Relaxed point defects in Ti33Si13Ge2 (I422)

Each is one defect in a periodic cell, named by the atoms that it adds and removes. Nearby atoms may have rearranged, and its site needn't be the most stable one. Unless it was free, the lattice is the bulk crystal's, which may come from another functional.

One Ti vacancy (Ge2Si13Ti32), relaxed in r2SCAN:
47
Lattice="0 0 9.9616 6.141 -6.141 -4.9808 6.141 6.141 4.9808" pbc="T T T"
Si 9.21 -3.069 -2.49
Ti 7.086 -4.017 -1.248
Ti 5.185 -2.138 -1.226
Si 3.063 -3.063 0
Si 6.141 0 0
Ti 5.196 -4.017 1.248
Ti 7.097 -2.138 1.226
Ti 3.983 -0.937 1.226
Ti 8.299 0.937 1.226
Ti 10.188 -0.952 1.269
Ti 2.094 0.952 1.269
Si 3.072 -3.069 2.49
Si 0 0 2.491
Ge 6.141 0 2.49
Si 9.21 3.069 2.49
Ti 7.093 -4.047 3.712
Ti 2.124 -0.945 3.733
Ti 10.158 0.945 3.733
Ti 5.189 4.047 3.712
Ti 5.204 -2.158 3.755
Ti 8.279 -0.956 3.755
Ti 4.003 0.956 3.755
Ti 7.077 2.158 3.755
Si 3.078 -3.078 4.981
Si 0 0 4.981
Si 6.141 0 4.981
Si 3.078 3.078 4.981
Ti 5.189 -4.047 6.25
Ti 7.077 -2.158 6.207
Ti 4.003 -0.956 6.207
Ti 10.158 -0.945 6.229
Ti 2.124 0.945 6.229
Ti 8.279 0.956 6.207
Ti 5.204 2.158 6.207
Ti 7.093 4.047 6.25
Si 0 0 7.471
Ge 6.141 0 7.471
Si 3.072 3.069 7.471
Ti 2.094 -0.952 8.692
Ti 8.299 -0.937 8.735
Ti 3.983 0.937 8.735
Ti 10.188 0.952 8.692
Ti 7.097 2.138 8.735
Ti 5.196 4.017 8.714
Si 3.063 3.063 9.962
Ti 5.185 2.138 11.188
Ti 7.086 4.017 11.209
